Relaxed structures from a DFT study of benzotriazole adsorbed on bare Co(0001)

They can include metastable forms and reference structures, such as a clean host or a free molecule. Learned potentials proposed many of the starting structures, and made any amorphous part.

A slab (C6Co64H5N3, net moment 114.9 μB), relaxed in r2SCAN+rVV10 with the first 32 atoms held:
78
Lattice="9.8533 0 0 -4.9267 8.5332 0 0 0 27" pbc="T T F"
Co 0 1.422 5
Co 2.463 1.422 5
Co 4.927 1.422 5
Co 7.39 1.422 5
Co -1.232 3.555 5
Co 1.232 3.555 5
Co 3.695 3.555 5
Co 6.158 3.555 5
Co -2.463 5.689 5
Co 0 5.689 5
Co 2.463 5.689 5
Co 4.927 5.689 5
Co -3.695 7.822 5
Co -1.232 7.822 5
Co 1.232 7.822 5
Co 3.695 7.822 5
Co 1.232 0.711 7.001
Co 3.695 0.711 7.001
Co 6.158 0.711 7.001
Co 8.622 0.711 7.001
Co 0 2.844 7.001
Co 2.463 2.844 7.001
Co 4.927 2.844 7.001
Co 7.39 2.844 7.001
Co -1.232 4.978 7.001
Co 1.232 4.978 7.001
Co 3.695 4.978 7.001
Co 6.158 4.978 7.001
Co -2.463 7.111 7.001
Co 0 7.111 7.001
Co 2.463 7.111 7.001
Co 4.927 7.111 7.001
Co 7.34 1.456 9.028
Co 1.206 3.57 9.043
Co 2.43 5.718 9.036
Co 1.199 7.849 9.037
Co 3.653 7.841 9.046
Co -0.023 1.436 9.053
Co 2.426 1.423 9.133
Co 4.867 1.44 9.084
Co -1.267 3.582 9.061
Co 3.651 3.579 9.055
Co 6.119 3.599 9.073
Co -2.493 5.689 9.107
Co -0.054 5.706 9.054
Co 4.912 5.709 9.093
Co -3.742 7.852 9.051
Co -1.278 7.88 9.077
Co 8.549 0.752 10.934
Co -0.026 2.867 10.941
Co 1.231 4.987 10.944
Co -0.002 7.133 10.918
Co -2.521 7.151 10.935
Co 6.133 0.735 10.973
Co 7.355 2.846 10.963
Co 2.457 2.877 11.014
Co 4.915 2.887 10.962
Co 3.667 5.005 10.979
Co 2.419 7.12 10.972
Co 4.823 7.157 10.999
Co 1.134 0.746 11.094
Co -1.202 4.961 11.081
Co 3.723 0.77 11.223
Co 6.119 4.986 11.164
N -2.731 5.765 12.81
C -3.907 8.012 12.882
C -2.776 7.129 13.013
C 1.304 0.875 13.104
C 2.68 1.329 13.136
N -1.485 5.319 13.116
H 4.964 7.621 13.169
C 3.789 0.432 13.318
C -1.474 7.581 13.328
H 2.838 2.37 13.413
H 0.538 1.521 13.514
N -0.768 6.441 13.543
H 0.242 6.354 13.492
H 4.724 0.788 13.729

A slab (C6Co64H5N3, net moment 114.8 μB), relaxed in r2SCAN+rVV10 with the first 32 atoms held:
78
Lattice="9.8533 0 0 -4.9267 8.5332 0 0 0 27" pbc="T T F"
Co 0 1.422 5
Co 2.463 1.422 5
Co 4.927 1.422 5
Co 7.39 1.422 5
Co -1.232 3.555 5
Co 1.232 3.555 5
Co 3.695 3.555 5
Co 6.158 3.555 5
Co -2.463 5.689 5
Co 0 5.689 5
Co 2.463 5.689 5
Co 4.927 5.689 5
Co -3.695 7.822 5
Co -1.232 7.822 5
Co 1.232 7.822 5
Co 3.695 7.822 5
Co 1.232 0.711 7.001
Co 3.695 0.711 7.001
Co 6.158 0.711 7.001
Co 8.622 0.711 7.001
Co 0 2.844 7.001
Co 2.463 2.844 7.001
Co 4.927 2.844 7.001
Co 7.39 2.844 7.001
Co -1.232 4.978 7.001
Co 1.232 4.978 7.001
Co 3.695 4.978 7.001
Co 6.158 4.978 7.001
Co -2.463 7.111 7.001
Co 0 7.111 7.001
Co 2.463 7.111 7.001
Co 4.927 7.111 7.001
Co 3.656 3.566 9.023
Co 6.124 3.58 9.041
Co -2.506 5.727 9.041
Co -0.031 5.724 9.034
Co 2.42 5.712 9.041
Co 2.412 1.429 9.075
Co 4.908 1.435 9.069
Co -0.009 1.453 9.105
Co 7.341 1.461 9.092
Co -1.265 3.57 9.071
Co 1.185 3.579 9.056
Co 4.884 5.729 9.059
Co -1.277 7.84 9.056
Co 3.668 7.834 9.05
Co -3.76 7.856 9.128
Co 1.207 7.87 9.094
Co 8.591 0.678 10.928
Co 3.651 4.945 10.939
Co 6.125 4.994 10.935
Co -1.262 5.055 10.934
Co 3.701 0.738 10.956
Co 2.43 2.868 10.956
Co 4.875 2.872 10.956
Co 7.34 2.938 11.034
Co 1.188 5 10.963
Co -2.467 7.139 11.019
Co -0.018 7.139 10.978
Co 2.416 7.057 10.998
Co -0.049 2.921 11.062
Co 4.872 7.043 11.114
Co 1.276 0.737 11.169
Co 6.122 0.737 11.163
N 7.398 1.256 12.776
C 3.739 7.604 12.923
C 8.537 0.504 12.973
N 7.69 2.584 12.972
C -0.195 1.359 13.109
N -0.707 2.664 13.08
C 5.065 7.088 13.127
C -3.654 7.986 13.102
C 1.133 0.879 13.231
H 2.877 7.001 13.219
H -2.689 7.559 13.375
H 5.201 6.092 13.532
H 1.935 1.49 13.622
H -0.408 3.36 13.753

A slab (C6Co64H5N3, net moment 115.3 μB), relaxed in r2SCAN+rVV10 with the first 32 atoms held:
78
Lattice="9.8533 0 0 -4.9267 8.5332 0 0 0 27" pbc="T T F"
Co 0 1.422 5
Co 2.463 1.422 5
Co 4.927 1.422 5
Co 7.39 1.422 5
Co -1.232 3.555 5
Co 1.232 3.555 5
Co 3.695 3.555 5
Co 6.158 3.555 5
Co -2.463 5.689 5
Co 0 5.689 5
Co 2.463 5.689 5
Co 4.927 5.689 5
Co -3.695 7.822 5
Co -1.232 7.822 5
Co 1.232 7.822 5
Co 3.695 7.822 5
Co 1.232 0.711 7.001
Co 3.695 0.711 7.001
Co 6.158 0.711 7.001
Co 8.622 0.711 7.001
Co 0 2.844 7.001
Co 2.463 2.844 7.001
Co 4.927 2.844 7.001
Co 7.39 2.844 7.001
Co -1.232 4.978 7.001
Co 1.232 4.978 7.001
Co 3.695 4.978 7.001
Co 6.158 4.978 7.001
Co -2.463 7.111 7.001
Co 0 7.111 7.001
Co 2.463 7.111 7.001
Co 4.927 7.111 7.001
Co -2.514 5.709 9.039
Co 2.424 5.713 9.05
Co 2.413 1.434 9.073
Co 4.884 1.45 9.052
Co 7.354 1.446 9.051
Co -0.016 1.461 9.146
Co -1.26 3.572 9.072
Co 1.177 3.579 9.068
Co 3.649 3.578 9.056
Co 6.115 3.58 9.062
Co -0.043 5.718 9.057
Co 4.884 5.711 9.061
Co -1.271 7.843 9.059
Co 1.19 7.846 9.06
Co -3.736 7.861 9.072
Co 3.658 7.851 9.05
Co 3.679 0.726 10.977
Co 6.124 0.731 10.979
Co 8.561 0.716 10.98
Co 2.428 2.867 10.957
Co 4.884 2.862 10.991
Co 7.327 2.873 10.972
Co -1.275 5.015 10.97
Co 1.201 5.011 10.975
Co 3.651 4.996 10.992
Co 6.125 5.003 10.993
Co -2.488 7.112 10.973
Co -0.031 7.134 10.992
Co 2.432 7.131 10.981
Co 4.887 7.106 10.973
Co 1.253 0.669 11.148
Co -0.066 2.941 11.139
N 0.646 1.078 12.92
N -0.042 2.206 12.974
N 0.576 0.47 14.12
C -0.586 2.328 14.224
H -1.704 4.17 14.171
H -3.949 8.081 14.203
C -1.4 3.318 14.768
C -0.195 1.201 14.975
C -1.801 3.138 16.08
C 9.257 1.023 16.293
H 7.412 3.877 16.545
C 8.447 2.014 16.826
H 9.551 0.157 16.87
H 8.103 1.916 17.848

A slab (C6Co64H5N3, net moment 102.5 μB), relaxed in rev-vdW-DF2 with the first 32 atoms held:
78
Lattice="9.8918 0 0 -4.9459 8.5665 0 0 0 27.1053" pbc="T T F"
Co 0 1.428 5.019
Co 2.473 1.428 5.019
Co 4.946 1.428 5.019
Co 7.419 1.428 5.019
Co -1.237 3.569 5.019
Co 1.237 3.569 5.019
Co 3.709 3.569 5.019
Co 6.182 3.569 5.019
Co -2.473 5.711 5.019
Co 0 5.711 5.019
Co 2.473 5.711 5.019
Co 4.946 5.711 5.019
Co -3.709 7.853 5.019
Co -1.237 7.853 5.019
Co 1.237 7.853 5.019
Co 3.709 7.853 5.019
Co 1.237 0.714 7.028
Co 3.709 0.714 7.028
Co 6.182 0.714 7.028
Co 8.656 0.714 7.028
Co 0 2.855 7.028
Co 2.473 2.855 7.028
Co 4.946 2.855 7.028
Co 7.419 2.855 7.028
Co -1.237 4.997 7.028
Co 1.237 4.997 7.028
Co 3.709 4.997 7.028
Co 6.182 4.997 7.028
Co -2.473 7.139 7.028
Co 0 7.139 7.028
Co 2.473 7.139 7.028
Co 4.946 7.139 7.028
Co 7.414 1.434 9.044
Co 3.711 7.848 9.049
Co -3.708 7.857 9.042
Co 1.248 7.855 9.046
Co 0.018 1.417 9.059
Co 2.475 1.406 9.113
Co 4.927 1.422 9.086
Co -1.229 3.567 9.06
Co 1.249 3.561 9.056
Co 3.71 3.568 9.067
Co 6.187 3.587 9.08
Co -2.458 5.686 9.082
Co -0.004 5.697 9.059
Co 2.486 5.713 9.052
Co 4.97 5.706 9.095
Co -1.234 7.881 9.066
Co -2.483 7.144 10.926
Co 0.037 7.138 10.941
Co 6.195 0.719 10.995
Co 8.61 0.733 10.968
Co 7.421 2.836 10.99
Co 0.01 2.853 10.971
Co 2.495 2.862 11.017
Co 4.97 2.884 10.991
Co 1.276 4.989 10.981
Co 3.714 5.007 11.006
Co 2.467 7.133 10.997
Co 4.886 7.176 10.999
Co 1.167 0.717 11.101
Co -1.173 4.943 11.083
Co 6.188 5.003 11.148
Co 3.762 0.757 11.218
N -2.784 5.8 12.799
C -3.889 8.108 12.911
C -2.78 7.178 12.986
C 1.407 0.933 13.095
C 2.807 1.34 13.126
N -1.53 5.32 13.063
H 5.015 7.757 13.245
C 3.881 0.395 13.292
C -1.453 7.586 13.291
H 3.005 2.376 13.425
H 0.245 6.31 13.418
H 0.668 1.617 13.518
N -0.773 6.423 13.505
H 4.841 0.708 13.702

A slab (C6Co64H5N3, net moment 105.3 μB), relaxed in vdW-DF2 with the first 32 atoms held:
78
Lattice="10.2031 0 0 -5.1016 8.8362 0 0 0 27.9585" pbc="T T F"
Co 0 1.472 5.178
Co 2.55 1.472 5.178
Co 5.102 1.472 5.178
Co 7.652 1.472 5.178
Co -1.276 3.681 5.178
Co 1.276 3.681 5.178
Co 3.826 3.681 5.178
Co 6.377 3.681 5.178
Co -2.55 5.891 5.178
Co 0 5.891 5.178
Co 2.55 5.891 5.178
Co 5.102 5.891 5.178
Co -3.826 8.1 5.178
Co -1.276 8.1 5.178
Co 1.276 8.1 5.178
Co 3.826 8.1 5.178
Co 1.276 0.736 7.249
Co 3.826 0.736 7.249
Co 6.377 0.736 7.249
Co 8.928 0.736 7.249
Co 0 2.945 7.249
Co 2.55 2.945 7.249
Co 5.102 2.945 7.249
Co 7.652 2.945 7.249
Co -1.276 5.155 7.249
Co 1.276 5.155 7.249
Co 3.826 5.155 7.249
Co 6.377 5.155 7.249
Co -2.55 7.363 7.249
Co 0 7.363 7.249
Co 2.55 7.363 7.249
Co 5.102 7.363 7.249
Co 0.009 1.468 9.347
Co 5.115 1.468 9.346
Co 7.664 1.466 9.344
Co 2.563 5.893 9.341
Co -3.821 8.093 9.342
Co -1.26 8.094 9.34
Co 2.562 1.467 9.353
Co -1.257 3.694 9.368
Co 1.291 3.677 9.352
Co 3.835 3.677 9.352
Co 6.383 3.697 9.367
Co -2.54 5.859 9.417
Co -0.003 5.875 9.363
Co 5.128 5.878 9.368
Co 1.289 8.094 9.353
Co 3.835 8.093 9.355
Co 0.03 2.92 11.345
Co 5.093 2.922 11.343
Co 7.664 2.905 11.31
Co 1.307 5.148 11.35
Co 3.811 5.149 11.348
Co -2.544 7.404 11.307
Co 0.026 7.381 11.338
Co 5.092 7.383 11.344
Co 1.283 0.736 11.353
Co 3.838 0.735 11.353
Co 6.383 0.731 11.356
Co 8.937 0.731 11.357
Co 2.56 2.938 11.36
Co 2.559 7.355 11.361
Co -1.187 5.147 11.508
Co 6.302 5.141 11.504
N -1.872 5.246 13.361
N 6.991 5.261 13.427
N -1.378 5.527 14.614
H -0.378 5.635 14.718
H 4.448 5.601 14.686
C 6.612 5.573 14.718
C 5.339 5.731 15.287
C -2.414 5.756 15.493
C 5.286 6.07 16.637
C -2.468 6.095 16.85
H 4.325 6.206 17.113
H -1.572 6.238 17.438
C 6.463 6.249 17.404
H 6.373 6.516 18.449

The free adsorbate (C6H5N3), relaxed in rev-vdW-DF2:
14
C6H5N3
C -1.791 0.558 0.069
C -1.57 -0.838 0.031
C -0.294 -1.38 -0.022
C 0.767 -0.466 -0.035
N 2.125 -0.576 -0.08
N 2.717 0.658 -0.071
N 1.788 1.56 -0.022
C 0.56 0.93 0.003
C -0.737 1.459 0.056
H -2.816 0.928 0.111
H -2.431 -1.508 0.043
H -0.134 -2.458 -0.051
H 2.712 -1.402 -0.117
H -0.896 2.537 0.084

The free adsorbate (C6H5N3), relaxed in vdW-DF2:
14
C6H5N3
C -1.8 0.56 0.07
C -1.579 -0.841 0.032
C -0.298 -1.383 -0.022
C 0.768 -0.469 -0.035
N 2.134 -0.586 -0.08
N 2.734 0.669 -0.071
N 1.794 1.569 -0.021
C 0.559 0.931 0.003
C -0.742 1.461 0.056
H -2.817 0.927 0.11
H -2.432 -1.506 0.044
H -0.139 -2.453 -0.051
H 2.716 -1.409 -0.117
H -0.9 2.53 0.084
